Relaxed structures: Pnma GeS(001) on P4/nmm BaHI(001)

3 cells of GeS(001) on 5 of BaHI(001), with [010] along [120]; the film is strained by +0.2% and −2.4% in the plane and +1.7% along its normal. The learned potential PET-MAD placed the film on the substrate, for up to three pairs of terminations. DFT then relaxed up to 6 Å on each side of the interface, with the rest of the substrate held and the rest of the film rigid, and the same atoms of each slab alone.

The interface (30 Ba, 60 Ge, 30 H, 30 I and 60 S atoms), relaxed in r2SCAN+rVV10:
210
Lattice="4.7147 9.4294 0 -9.4294 4.7147 0 0 0 60.48" pbc="T T F"
I -7.072 4.715 7.038
I -2.358 4.715 7.038
I 2.357 4.715 7.038
I -2.358 9.429 7.038
I 2.357 9.429 7.038
Ba -4.715 2.358 8.449
Ba 0 2.358 8.449
Ba -4.715 7.073 8.449
Ba 0 7.073 8.449
Ba -4.715 11.787 8.449
H 0 -0.001 9.748
H -2.364 2.355 9.749
H -4.715 4.714 9.748
H 0 4.714 9.748
H -7.078 7.069 9.749
H -2.363 7.069 9.749
H 2.351 7.069 9.749
H -4.715 9.429 9.748
H 0 9.429 9.748
H -2.364 11.784 9.749
Ba -7.077 4.716 11.073
Ba -2.362 4.716 11.073
Ba 2.353 4.716 11.073
Ba -2.362 9.431 11.073
Ba 2.353 9.431 11.073
I -4.715 2.357 12.342
I 0 2.357 12.342
I -4.715 7.072 12.342
I 0 7.072 12.342
I -4.715 11.787 12.342
I -7.072 4.715 14.784
I -2.357 4.715 14.784
I 2.357 4.715 14.784
I -2.357 9.429 14.784
I 2.357 9.429 14.784
Ba -4.715 2.357 16.081
Ba 0 2.357 16.081
Ba -4.715 7.072 16.081
Ba 0 7.072 16.081
Ba -4.715 11.787 16.081
H 0 0 17.413
H -2.357 2.357 17.413
H -4.715 4.715 17.413
H 0 4.715 17.413
H -7.072 7.072 17.413
H -2.357 7.072 17.413
H 2.357 7.072 17.413
H -4.715 9.429 17.413
H 0 9.429 17.413
H -2.357 11.787 17.413
Ba -7.072 4.715 18.745
Ba -2.357 4.715 18.745
Ba 2.357 4.715 18.745
Ba -2.357 9.429 18.745
Ba 2.357 9.429 18.745
I -4.715 2.357 20.042
I 0 2.357 20.042
I -4.715 7.072 20.042
I 0 7.072 20.042
I -4.715 11.787 20.042
I -7.072 4.715 22.484
I -2.357 4.715 22.484
I 2.357 4.715 22.484
I -2.357 9.429 22.484
I 2.357 9.429 22.484
Ba -4.72 2.365 23.797
Ba -0.001 2.365 23.76
Ba -4.713 7.058 23.783
Ba 0.003 7.064 23.806
Ba -4.713 11.79 23.766
H 0.008 0.02 25.105
H -2.342 2.375 25.12
H -4.715 4.721 25.123
H -0.002 4.677 25.116
H -7.083 7.064 25.112
H -2.371 7.052 25.113
H 2.395 7.069 25.081
H -4.717 9.424 25.094
H -0.002 9.441 25.084
H -2.386 11.796 25.098
Ba -7.092 4.726 26.447
Ba -7.047 9.409 26.413
Ba -2.387 9.427 26.401
Ba 2.384 9.443 26.396
Ba -2.358 4.706 26.485
I 0.079 7.08 27.604
I -0.078 11.768 27.705
I -4.702 7.066 27.847
I -4.734 11.792 27.842
I -0.002 2.361 27.921
Ge 0.175 9.336 30.638
Ge -2.861 3.124 30.697
Ge -1.438 6.103 30.737
S -4.831 3.999 31.832
S -1.709 10.282 31.843
S -3.286 7.152 31.898
S 0.234 7.321 31.947
S 1.843 10.493 31.923
S -1.313 4.196 32.172
Ge 2.44 6.23 32.406
Ge 4.042 9.384 32.403
Ge 0.885 3.102 32.454
Ge -3.793 5.422 33.499
Ge -2.178 8.572 33.493
Ge -0.61 11.708 33.454
S -0.133 1.619 34.036
S 1.452 4.799 34.047
S -5.907 6.488 34.045
S 2.996 7.932 33.987
S -4.311 9.629 34.045
S -2.737 12.769 34.034
Ge -2.297 2.711 34.705
Ge -0.719 5.873 34.712
Ge 0.846 9.013 34.711
Ge -6.962 5.046 35.659
Ge -5.382 8.202 35.66
Ge -3.807 11.344 35.652
S -1.199 4.135 36.293
S 0.38 7.29 36.31
S 1.945 10.417 36.311
S -4.856 4.002 36.376
S -3.283 7.145 36.374
S -1.71 10.29 36.375
Ge 0.915 3.08 36.948
Ge 2.487 6.223 36.948
Ge 4.058 9.366 36.948
Ge -3.799 5.438 37.984
Ge -2.227 8.581 37.984
Ge -0.656 11.724 37.984
S -0.138 1.647 38.559
S 1.433 4.79 38.559
S -5.92 6.506 38.618
S 3.005 7.933 38.559
S -4.349 9.649 38.618
S -2.777 12.792 38.618
Ge -2.259 2.714 39.186
Ge -0.688 5.857 39.186
Ge 0.884 9 39.186
Ge -6.978 5.071 40.225
Ge -5.406 8.214 40.225
Ge -3.834 11.358 40.225
S -1.204 4.151 40.797
S 0.367 7.294 40.797
S 1.939 10.437 40.797
S -4.855 4.005 40.856
S -3.284 7.148 40.856
S -1.712 10.291 40.856
Ge 0.915 3.08 41.432
Ge 2.487 6.223 41.432
Ge 4.058 9.366 41.432
Ge -3.799 5.438 42.468
Ge -2.227 8.581 42.468
Ge -0.656 11.724 42.468
S -0.138 1.647 43.043
S 1.433 4.79 43.043
S 3.005 7.933 43.043
S -5.92 6.506 43.102
S -4.349 9.649 43.102
S -2.777 12.792 43.102
Ge -2.259 2.714 43.669
Ge -0.688 5.857 43.669
Ge 0.884 9 43.669
Ge -6.978 5.071 44.709
Ge -5.406 8.214 44.709
Ge -3.834 11.358 44.709
S -4.855 4.005 45.339
S -1.204 4.151 45.281
S -3.284 7.148 45.339
S 0.367 7.294 45.281
S -1.712 10.291 45.339
S 1.939 10.437 45.281
Ge 0.915 3.08 45.916
Ge 2.487 6.223 45.916
Ge 4.058 9.366 45.916
Ge -3.799 5.438 46.952
Ge -2.227 8.581 46.952
Ge -0.656 11.724 46.952
S -0.138 1.647 47.527
S 1.433 4.79 47.527
S 3.005 7.933 47.527
S -5.907 6.489 47.633
S -4.336 9.632 47.633
S -2.764 12.775 47.633
Ge -2.237 2.703 48.255
Ge -0.665 5.846 48.255
Ge 0.906 8.989 48.255
Ge -7 5.073 49.237
Ge -5.429 8.216 49.237
Ge -3.857 11.359 49.237
S -1.164 4.133 49.866
S 0.408 7.276 49.866
S 1.979 10.419 49.866
S -4.871 4.014 49.972
S -3.299 7.157 49.972
S -1.728 10.3 49.972
Ge 0.964 3.068 50.462
Ge 2.536 6.212 50.462
Ge 4.107 9.355 50.462
Ge -3.816 5.453 51.571
Ge -2.244 8.596 51.571
Ge -0.673 11.739 51.571
S -0.126 1.65 52.069
S 1.445 4.793 52.069
S -6.009 6.549 52.069
S 3.017 7.936 52.069
S -4.438 9.692 52.069
S -2.866 12.835 52.069
Ge -7.696 5.43 53.356
Ge -6.124 8.573 53.356
Ge -4.553 11.716 53.356

The strained slab of Pnma GeS(001) alone (60 Ge and 60 S atoms), relaxed in r2SCAN+rVV10:
120
Lattice="4.7147 9.4294 0 -9.4294 4.7147 0 0 0 35.84" pbc="T T F"
Ge -2.954 3.051 6.581
Ge -1.381 6.193 6.581
Ge 0.19 9.337 6.581
S -4.835 3.992 7.803
S -3.263 7.134 7.803
S -1.692 10.278 7.803
S -1.31 4.193 7.897
S 0.261 7.336 7.897
S 1.833 10.48 7.897
Ge 0.891 3.094 8.357
Ge 2.462 6.237 8.357
Ge 4.034 9.38 8.357
Ge -3.749 5.413 9.424
Ge -2.177 8.556 9.424
Ge -0.606 11.7 9.424
S -0.138 1.644 9.954
S 1.434 4.787 9.954
S -5.875 6.474 9.994
S 3.005 7.93 9.954
S -4.304 9.618 9.995
S -2.732 12.761 9.994
Ge -2.294 2.72 10.657
Ge -0.722 5.864 10.657
Ge 0.849 9.007 10.657
Ge -6.944 5.045 11.608
Ge -5.372 8.187 11.608
Ge -3.801 11.331 11.608
S -4.847 3.995 12.341
S -1.192 4.134 12.252
S -3.275 7.138 12.341
S 0.379 7.277 12.253
S -1.704 10.282 12.341
S 1.951 10.42 12.253
Ge 0.917 3.075 12.919
Ge 2.489 6.218 12.919
Ge 4.06 9.361 12.919
Ge -3.797 5.433 13.955
Ge -2.225 8.576 13.955
Ge -0.654 11.719 13.955
S -0.136 1.642 14.53
S 1.436 4.785 14.53
S 3.007 7.928 14.53
S -5.918 6.501 14.588
S -4.346 9.644 14.588
S -2.775 12.787 14.588
Ge -2.257 2.709 15.156
Ge -0.685 5.852 15.156
Ge 0.886 8.995 15.156
Ge -6.975 5.066 16.196
Ge -5.404 8.209 16.196
Ge -3.832 11.352 16.196
S -4.853 4 16.826
S -1.202 4.146 16.768
S -3.281 7.143 16.826
S 0.369 7.289 16.768
S -1.71 10.286 16.826
S 1.941 10.432 16.768
Ge 0.917 3.075 17.402
Ge 2.489 6.218 17.402
Ge 4.06 9.361 17.402
Ge -3.797 5.433 18.439
Ge -2.225 8.576 18.439
Ge -0.654 11.719 18.439
S -0.136 1.642 19.014
S 1.436 4.785 19.014
S 3.007 7.928 19.014
S -5.918 6.501 19.072
S -4.346 9.644 19.072
S -2.775 12.787 19.072
Ge -2.257 2.709 19.64
Ge -0.685 5.852 19.64
Ge 0.886 8.995 19.64
Ge -6.975 5.066 20.68
Ge -5.404 8.209 20.68
Ge -3.832 11.352 20.68
S -4.853 4 21.31
S -1.202 4.146 21.251
S -3.281 7.143 21.31
S 0.369 7.289 21.251
S -1.71 10.286 21.31
S 1.941 10.432 21.251
Ge 0.917 3.075 21.886
Ge 2.489 6.218 21.886
Ge 4.06 9.361 21.886
Ge -3.797 5.433 22.922
Ge -2.225 8.576 22.922
Ge -0.654 11.719 22.922
S -0.136 1.642 23.497
S 1.436 4.785 23.497
S 3.007 7.928 23.497
S -5.905 6.484 23.603
S -4.333 9.627 23.603
S -2.762 12.77 23.603
Ge -2.235 2.698 24.226
Ge -0.663 5.841 24.226
Ge 0.909 8.984 24.226
Ge -6.998 5.068 25.207
Ge -5.426 8.211 25.207
Ge -3.855 11.354 25.207
S -1.161 4.128 25.837
S 0.41 7.271 25.837
S 1.982 10.414 25.837
S -4.868 4.009 25.943
S -3.297 7.152 25.943
S -1.725 10.295 25.943
Ge 0.966 3.063 26.432
Ge 2.538 6.206 26.432
Ge 4.109 9.35 26.432
Ge -3.814 5.447 27.541
Ge -2.242 8.591 27.541
Ge -0.67 11.734 27.541
S -0.124 1.645 28.04
S 1.447 4.788 28.04
S -6.007 6.544 28.04
S 3.019 7.931 28.04
S -4.435 9.687 28.04
S -2.864 12.83 28.04
Ge -7.694 5.425 29.326
Ge -6.122 8.568 29.326
Ge -4.551 11.711 29.326
